Relaxed structures: R-3m Sr3V2O8(0001) on Pm-3m BaSnO3(100)

3 cells of Sr3V2O8(0001) on 5 of BaSnO3(100), with [1-210] along [011]; the film is strained by +4.5% and +0.6% in the plane and −1.3% along its normal. The learned potential PET-MAD placed the film on the substrate, for up to three pairs of terminations. DFT then relaxed up to 6 Å on each side of the interface, with the rest of the substrate held and the rest of the film rigid, and the same atoms of each slab alone.

The interface (25 Ba, 147 O, 25 Sn, 27 Sr and 18 V atoms), relaxed in r2SCAN+rVV10:
242
Lattice="4.1233 4.1233 0 -12.3698 8.2465 0 0 0 51.84" pbc="T T F"
O -2.065 2.06 6.604
O 2.059 2.06 6.604
O -6.188 6.183 6.604
O -2.065 6.183 6.604
O -6.188 10.307 6.604
Ba -4.122 4.122 6.728
Ba 0.001 4.122 6.728
Ba -12.368 8.245 6.728
Ba -8.245 8.245 6.728
Ba -4.122 8.245 6.728
Sn -2.063 2.059 8.643
Sn 2.061 2.059 8.643
Sn -6.186 6.183 8.643
Sn -2.063 6.183 8.643
Sn -6.186 10.306 8.643
O 0 2.06 8.665
O -2.061 4.122 8.665
O 2.062 4.122 8.665
O -8.246 6.183 8.665
O -4.123 6.183 8.665
O 0 6.183 8.665
O -10.308 8.245 8.665
O -6.184 8.245 8.665
O -2.061 8.245 8.665
O -8.247 10.306 8.665
O -2.063 2.062 10.714
O 2.061 2.062 10.714
Ba -4.126 4.12 10.743
Ba -0.003 4.12 10.743
Ba 4.121 4.12 10.743
O -6.186 6.185 10.714
O -2.063 6.185 10.714
Ba -8.249 8.244 10.743
Ba -4.126 8.244 10.743
O -6.186 10.309 10.714
Sn -2.062 2.062 12.777
O 0 2.062 12.777
Sn 2.062 2.062 12.777
O -6.185 4.123 12.777
O -2.062 4.123 12.777
O 2.062 4.123 12.777
O -8.247 6.185 12.777
Sn -6.185 6.185 12.777
O -4.123 6.185 12.777
Sn -2.062 6.185 12.777
O 0 6.185 12.777
O -10.308 8.246 12.777
O -6.185 8.246 12.777
O -8.246 10.308 12.777
Sn -6.185 10.308 12.777
Ba 0 0 14.839
O -2.062 2.062 14.839
O 2.062 2.062 14.839
Ba -4.123 4.123 14.839
Ba 0 4.123 14.839
O -6.185 6.185 14.839
O -2.062 6.185 14.839
Ba -8.246 8.246 14.839
Ba -4.123 8.246 14.839
O -6.185 10.308 14.839
Sn -2.062 2.062 16.901
O 0 2.062 16.901
Sn 2.062 2.062 16.901
O -6.185 4.123 16.901
O -2.062 4.123 16.901
O 2.062 4.123 16.901
O -8.247 6.185 16.901
Sn -6.185 6.185 16.901
O -4.123 6.185 16.901
Sn -2.062 6.185 16.901
O 0 6.185 16.901
O -10.308 8.246 16.901
O -6.185 8.246 16.901
O -8.246 10.308 16.901
Sn -6.185 10.308 16.901
Ba 0 0 18.962
O -2.062 2.062 18.962
O 2.062 2.062 18.962
Ba -4.123 4.123 18.962
Ba 0 4.123 18.962
O -6.185 6.185 18.962
O -2.062 6.185 18.962
Ba -8.246 8.246 18.962
Ba -4.123 8.246 18.962
O -6.185 10.308 18.962
Sn -2.038 2.075 21.013
O 0.018 2.074 20.977
Sn 2.065 2.069 21.02
O -2.054 4.14 21.023
O 2.098 4.129 20.987
O -8.268 6.166 20.993
Sn -6.21 6.172 21.02
Sn -2.056 6.195 21.017
O 0.019 6.208 20.993
O -6.215 8.228 21.022
O -2.09 8.255 20.989
Sn -6.196 10.29 21.035
O -4.143 6.179 21.072
O -10.309 8.236 21.067
O -8.246 10.298 21.056
Ba 0.069 4.192 23.017
O -1.991 6.293 23.046
Ba 0.006 0.028 23.11
O -1.982 2.018 23.058
O 2.007 2.101 23.079
Ba -4.114 4.119 23.089
O -6.322 6.191 23.115
Ba -8.299 8.197 23.07
Ba -4.171 8.187 23.083
O -6.14 10.224 23.128
O -2.013 4.181 24.746
O -8.296 10.148 24.92
O -4.18 6.161 25.03
Sn 2.081 2.126 25.132
Sn -1.935 2.215 25.123
Sn -6.246 6.043 25.146
Sn -2.023 6.147 25.102
O -2.329 8.142 25.102
O 0.108 2.414 25.172
O 2.194 4.269 25.175
O 0.092 6.136 25.175
O -10.333 8.251 25.169
Sn -6.301 10.269 25.189
O -8.363 6.203 25.356
O -6.254 8.171 25.465
Sr 0.418 4.382 26.901
Sr -8.609 8.206 27.013
Sr -4.218 7.681 27.072
O -1.7 2.898 27.191
O -5.959 5.627 27.158
O -2.022 5.762 27.191
O -7.076 10.478 27.323
O -9.959 10.626 27.278
O -0.043 0.613 27.699
O -4.08 3.917 27.976
V -2.483 4.226 28.028
V -8.458 11.379 27.952
O -8.469 5.793 28.221
O -6.645 7.769 28.521
V -6.836 6.096 28.557
O 1.185 4.734 29.26
O -3.782 6.767 29.415
O -9.633 8.219 29.445
Sr 0.786 1.987 29.595
O -1.839 4.348 29.602
O -8.458 11.113 29.64
Sr -1.256 7.094 29.68
Sr -6.277 9.683 29.702
O -6.415 5.301 29.976
V 1.436 5.094 30.899
V -4.071 6.601 31.082
V -9.404 8.23 31.112
O -1.12 1.589 31.301
O 0.19 6.113 31.497
O -4.285 4.978 31.637
O -5.3 7.698 31.601
O -7.903 8.926 31.581
O 1.242 3.564 31.66
O -9.536 6.611 31.69
O -10.723 9.124 31.705
O -2.561 7.076 31.777
Sr -1.698 4.406 32.221
Sr -7.196 5.781 32.221
Sr -8.57 11.278 32.221
Sr 0.574 2.106 33.567
Sr -4.923 3.48 33.567
Sr -6.298 8.978 33.567
O -2.172 2.765 34.2
O 2.642 4.205 34.177
O -0.086 4.881 34.2
O -2.855 5.579 34.177
O -5.584 6.256 34.2
O -8.353 6.954 34.177
O -11.081 7.63 34.2
O -3.547 8.262 34.2
O -9.044 9.637 34.2
V 1.491 5.323 34.76
V -4.007 6.697 34.76
V -9.504 8.072 34.76
O 0.566 2.134 35.961
O -4.932 3.509 35.961
O -6.307 9.006 35.961
Sr -1.706 4.404 36.207
Sr -7.204 5.778 36.207
Sr -8.578 11.276 36.207
O 1.516 5.29 36.452
O -3.982 6.664 36.452
O -9.48 8.039 36.452
V 0.593 2.106 37.654
V -4.905 3.48 37.654
V -6.28 8.978 37.654
O 0.134 0.543 38.218
O 2.169 2.55 38.212
O -0.561 3.222 38.236
O -3.328 3.924 38.212
O -6.058 4.596 38.236
O -1.24 6.04 38.218
O -6.738 7.415 38.218
O -4.703 9.422 38.212
O -7.433 10.094 38.236
Sr 1.509 5.322 38.847
Sr -3.989 6.697 38.847
Sr -9.486 8.071 38.847
Sr -1.716 4.396 40.193
Sr -7.214 5.771 40.193
Sr -8.588 11.268 40.193
O 1.067 3.611 40.662
O -4.431 4.985 40.662
O -5.805 10.483 40.662
O 0.226 6.331 40.846
O -5.272 7.706 40.846
O -10.77 9.08 40.846
O -1.061 1.774 40.855
O -2.436 7.272 40.855
O -7.934 8.647 40.855
V 0.563 2.106 41.316
V -4.935 3.481 41.316
V -6.309 8.979 41.316
O -1.934 4.721 42.597
O -7.432 6.095 42.597
O -8.806 11.593 42.597
Sr 1.481 4.997 42.87
Sr -4.017 6.372 42.87
Sr -9.514 7.746 42.87
O 0.671 2.364 42.982
O -4.826 3.738 42.982
O -6.201 9.236 42.982
V -1.786 4.318 44.246
V -7.284 5.692 44.246
V -8.658 11.19 44.246
O -1.803 2.627 44.554
O -3.178 8.125 44.554
O -8.675 9.499 44.554
O -0.332 5.028 44.817
O -5.83 6.403 44.817
O -11.328 7.777 44.817
O 2.389 3.673 45.03
O -3.109 5.048 45.03
O -8.607 6.422 45.03
Sr 0.529 1.974 45.229
Sr -4.968 3.348 45.229
Sr -6.343 8.846 45.229

The strained slab of R-3m Sr3V2O8(0001) alone (72 O, 27 Sr and 18 V atoms), relaxed in r2SCAN+rVV10:
117
Lattice="4.1233 4.1233 0 -12.3698 8.2465 0 0 0 32" pbc="T T F"
Sr 1.547 5.452 6.985
Sr -3.95 6.827 6.985
Sr -9.448 8.201 6.985
O -0.304 3.766 7.155
O -5.802 5.14 7.155
O -7.177 10.638 7.155
O -3.082 3.771 7.373
O -4.456 9.268 7.373
O -9.954 10.643 7.373
O -0.248 0.68 7.647
O -1.623 6.177 7.647
O -7.12 7.552 7.647
V -1.629 4.484 7.951
V -7.127 5.859 7.951
V -8.502 11.356 7.951
O 1.399 5.074 9.224
O -4.098 6.449 9.224
O -9.596 7.823 9.224
Sr 0.611 2.429 9.348
Sr -4.887 3.804 9.348
Sr -6.262 9.301 9.348
O -1.487 4.077 9.602
O -6.985 5.451 9.602
O -8.359 10.949 9.602
V 1.518 5.331 10.89
V -3.98 6.705 10.89
V -9.477 8.079 10.89
O -0.971 1.508 11.342
O -2.346 7.006 11.342
O -7.843 8.381 11.342
O -3.621 2.5 11.36
O -4.995 7.997 11.36
O -10.493 9.372 11.36
O 0.994 3.831 11.541
O -4.504 5.205 11.541
O -5.878 10.703 11.541
Sr -1.704 4.41 12.013
Sr -7.202 5.785 12.013
Sr -8.576 11.283 12.013
Sr 0.568 2.11 13.359
Sr -4.93 3.484 13.359
Sr -6.304 8.982 13.359
O -2.179 2.769 13.992
O 2.636 4.209 13.969
O -0.092 4.886 13.992
O -2.862 5.583 13.969
O -5.59 6.26 13.992
O -8.359 6.958 13.969
O -11.088 7.635 13.992
O -3.553 8.267 13.992
O -9.051 9.641 13.992
V 1.485 5.327 14.552
V -4.013 6.702 14.552
V -9.511 8.076 14.552
O 0.559 2.139 15.754
O -4.939 3.513 15.754
O -6.313 9.011 15.754
Sr -1.713 4.408 16
Sr -7.21 5.783 16
Sr -8.585 11.28 16
O 1.509 5.294 16.244
O -3.989 6.668 16.244
O -9.486 8.043 16.244
V 0.586 2.11 17.446
V -4.912 3.484 17.446
V -6.286 8.982 17.446
O 0.128 0.547 18.01
O 2.163 2.554 18.005
O -0.567 3.226 18.028
O -3.335 3.928 18.005
O -6.065 4.601 18.028
O -1.247 6.045 18.01
O -6.744 7.419 18.01
O -4.709 9.426 18.005
O -7.439 10.098 18.028
Sr 1.503 5.327 18.639
Sr -3.995 6.701 18.639
Sr -9.493 8.076 18.639
Sr -1.723 4.401 19.985
Sr -7.22 5.775 19.985
Sr -8.595 11.273 19.985
O 1.061 3.615 20.454
O -4.437 4.989 20.454
O -5.812 10.487 20.454
O -1.068 1.779 20.647
O 0.219 6.336 20.638
O -2.442 7.277 20.647
O -5.278 7.71 20.638
O -7.94 8.651 20.647
O -10.776 9.085 20.638
V 0.556 2.111 21.108
V -4.941 3.485 21.108
V -6.316 8.983 21.108
O -1.941 4.725 22.389
O -7.438 6.099 22.389
O -8.813 11.597 22.389
Sr 1.475 5.002 22.662
Sr -4.023 6.376 22.662
Sr -9.521 7.751 22.662
O 0.665 2.368 22.775
O -4.833 3.743 22.775
O -6.207 9.24 22.775
V -1.792 4.322 24.038
V -7.29 5.697 24.038
V -8.665 11.194 24.038
O -1.81 2.631 24.347
O -3.184 8.129 24.347
O -8.682 9.504 24.347
O -0.339 5.033 24.61
O -5.836 6.407 24.61
O -11.334 7.782 24.61
O 2.382 3.678 24.823
O -3.116 5.052 24.823
O -8.613 6.427 24.823
Sr 0.523 1.978 25.021
Sr -4.975 3.353 25.021
Sr -6.349 8.85 25.021

The interface (25 Ba, 147 O, 25 Sn, 27 Sr and 18 V atoms), relaxed in r2SCAN+rVV10:
242
Lattice="4.1233 4.1233 0 -12.3698 8.2465 0 0 0 53.76" pbc="T T F"
Sn -2.063 2.06 7.421
O -0.001 2.059 7.403
Sn 2.06 2.06 7.421
O -6.182 4.121 7.403
O -2.059 4.122 7.403
O 2.064 4.122 7.403
O -8.248 6.182 7.403
Sn -6.187 6.184 7.421
O -4.124 6.182 7.403
Sn -2.063 6.184 7.421
O -0.001 6.182 7.403
O -10.306 8.245 7.403
O -6.182 8.245 7.403
O -8.248 10.306 7.403
Sn -6.187 10.307 7.421
O -2.062 2.061 9.447
O 2.062 2.061 9.447
Ba -4.125 4.12 9.394
Ba -0.002 4.12 9.394
Ba 4.122 4.12 9.394
O -6.185 6.184 9.447
O -2.062 6.184 9.447
Ba -8.248 8.243 9.394
Ba -4.125 8.243 9.394
O -6.185 10.307 9.447
Sn -2.061 2.06 11.509
O 0.001 2.061 11.503
O -6.183 4.122 11.504
O -2.059 4.122 11.504
O 2.064 4.122 11.504
O -8.246 6.184 11.503
Sn -6.184 6.183 11.509
O -4.123 6.185 11.503
Sn -2.061 6.183 11.509
O 0.001 6.184 11.503
O -10.306 8.245 11.504
O -6.183 8.245 11.504
Sn -10.307 10.306 11.509
O -8.246 10.308 11.503
Sn -6.184 10.306 11.509
Ba 0 0 13.564
O -2.062 2.062 13.564
O 2.062 2.062 13.564
Ba -4.123 4.123 13.564
Ba 0 4.123 13.564
O -6.185 6.185 13.564
O -2.062 6.185 13.564
Ba -8.246 8.246 13.564
Ba -4.123 8.246 13.564
O -6.185 10.308 13.564
Sn -2.062 2.062 15.625
O 0 2.062 15.625
Sn 2.062 2.062 15.625
O -6.185 4.123 15.625
O -2.062 4.123 15.625
O 2.062 4.123 15.625
O -8.247 6.185 15.625
Sn -6.185 6.185 15.625
O -4.123 6.185 15.625
Sn -2.062 6.185 15.625
O 0 6.185 15.625
O -10.308 8.246 15.625
O -6.185 8.246 15.625
O -8.246 10.308 15.625
Sn -6.185 10.308 15.625
Ba 0 0 17.687
O -2.062 2.062 17.687
O 2.062 2.062 17.687
Ba -4.123 4.123 17.687
Ba 0 4.123 17.687
O -6.185 6.185 17.687
O -2.062 6.185 17.687
Ba -8.246 8.246 17.687
Ba -4.123 8.246 17.687
O -6.185 10.308 17.687
Sn -2.062 2.062 19.749
O 0 2.062 19.749
Sn 2.062 2.062 19.749
O -6.185 4.123 19.749
O -2.062 4.123 19.749
O 2.062 4.123 19.749
O -8.247 6.185 19.749
Sn -6.185 6.185 19.749
O -4.123 6.185 19.749
Sn -2.062 6.185 19.749
O 0 6.185 19.749
O -10.308 8.246 19.749
O -6.185 8.246 19.749
O -8.246 10.308 19.749
Sn -6.185 10.308 19.749
Ba 0 0.011 21.776
O -2.114 2.09 21.818
Ba -4.141 4.104 21.805
Ba -0.029 4.112 21.791
O -2.029 6.145 21.825
O -6.194 6.192 21.809
Ba -4.105 8.243 21.792
Ba -8.218 8.265 21.774
O -10.298 10.307 21.799
O -6.169 10.31 21.792
O -4.13 6.164 23.749
O 2.042 4.107 23.757
O -8.202 6.242 23.831
O -10.265 8.283 23.785
Sn -6.115 10.379 23.844
Sn -2.123 2.002 23.894
O -0.039 2.055 23.855
Sn -2.126 6.14 23.923
Sn -6.148 6.191 23.876
O -2.076 8.214 23.894
O -6.133 8.312 23.889
Sn -10.291 10.321 23.858
O -8.184 10.34 23.871
O -2.133 4.059 23.975
O -0.068 6.102 23.98
Ba -0.111 3.918 25.805
Ba -12.29 8.243 25.755
Ba -8.02 8.41 25.785
Ba -4.132 8.399 25.829
O 2.076 2.096 25.862
Ba -4.291 3.986 25.929
O -6.131 6.221 25.878
O -6.048 10.486 25.925
O -2.098 1.837 25.958
O -2.27 6.153 25.994
Sr 1.963 5.185 28.251
Sr -3.061 6.242 28.32
Sr -9.773 7.042 28.279
O -0.133 2.668 28.545
O -5.549 4.011 28.491
O -3.94 9.294 28.495
O -8.304 11.8 28.485
O -2.652 3.637 28.64
O -7.252 9.258 28.608
O -0.503 5.398 28.991
O -5.617 6.715 29.011
O -9.933 9.454 29.103
V -6.479 5.269 29.207
V -1.095 3.818 29.344
V -8.458 10.261 29.299
O 2.166 4.534 30.535
O -9.036 6.962 30.549
O -3.327 5.669 30.593
Sr 0.631 1.216 30.747
Sr -4.337 3.169 30.727
Sr -5.76 8.514 30.718
O -6.552 4.829 30.867
O -7.976 10.479 30.922
O -1.154 3.344 30.972
V 1.914 4.5 32.205
V -3.422 5.979 32.244
V -9.004 7.288 32.199
O -4.638 7.121 32.634
O -10.211 8.422 32.647
O 1.37 2.941 32.702
O 0.773 5.69 32.66
O -7.433 7.827 32.678
O -1.889 6.545 32.768
O -0.663 0.732 32.872
O -3.813 4.432 32.892
O -5.252 9.879 32.888
Sr -1.198 3.648 33.352
Sr -6.696 5.023 33.352
Sr -8.07 10.52 33.352
Sr 1.074 1.348 34.698
Sr -0.3 6.846 34.698
Sr -5.798 8.22 34.698
O -1.673 2.007 35.331
O 3.142 3.447 35.308
O 0.414 4.124 35.331
O -2.356 4.821 35.308
O -5.084 5.498 35.331
O -7.854 6.196 35.308
O -3.047 7.505 35.331
O -8.545 8.879 35.331
O -6.458 10.996 35.331
V 1.991 4.565 35.891
V -3.507 5.94 35.891
V -9.005 7.314 35.891
O 1.065 1.377 37.092
O -0.309 6.874 37.092
O -5.807 8.249 37.092
Sr -1.207 3.646 37.338
Sr -6.704 5.021 37.338
Sr -8.079 10.518 37.338
O 2.015 4.532 37.583
O -3.483 5.906 37.583
O -8.98 7.281 37.583
V 1.092 1.348 38.784
V -0.282 6.846 38.784
V -5.78 8.22 38.784
O -2.829 3.166 39.343
O -0.741 5.283 39.349
O -6.238 6.657 39.349
O -11.736 8.031 39.349
O -4.203 8.664 39.343
O -9.701 10.038 39.343
O -0.061 2.464 39.367
O -5.559 3.838 39.367
O -6.933 9.336 39.367
Sr 2.009 4.565 39.978
Sr -3.489 5.939 39.978
Sr -8.987 7.313 39.978
Sr -1.217 3.639 41.324
Sr -6.714 5.013 41.324
Sr -8.089 10.511 41.324
O 1.567 2.853 41.793
O -3.931 4.227 41.793
O -5.306 9.725 41.793
O -0.562 1.017 41.985
O 0.725 5.574 41.977
O -1.936 6.514 41.985
O -4.772 6.948 41.977
O -7.434 7.889 41.985
O -10.27 8.322 41.977
V 1.062 1.349 42.447
V -0.312 6.846 42.447
V -5.81 8.221 42.447
O -1.435 3.963 43.728
O -6.932 5.337 43.728
O -8.307 10.835 43.728
Sr 1.981 4.24 44.001
Sr -3.517 5.614 44.001
Sr -9.015 6.989 44.001
O 1.171 1.606 44.113
O -4.327 2.981 44.113
O -5.701 8.478 44.113
V -1.287 3.56 45.377
V -6.784 4.935 45.377
V -8.159 10.432 45.377
O -1.304 1.869 45.685
O -2.678 7.367 45.685
O -8.176 8.741 45.685
O 0.167 4.271 45.948
O -5.33 5.645 45.948
O -6.705 11.143 45.948
O 2.888 2.916 46.161
O -2.61 4.29 46.161
O -8.107 5.665 46.161
Sr 1.029 1.216 46.359
Sr -0.346 6.714 46.359
Sr -5.843 8.088 46.359
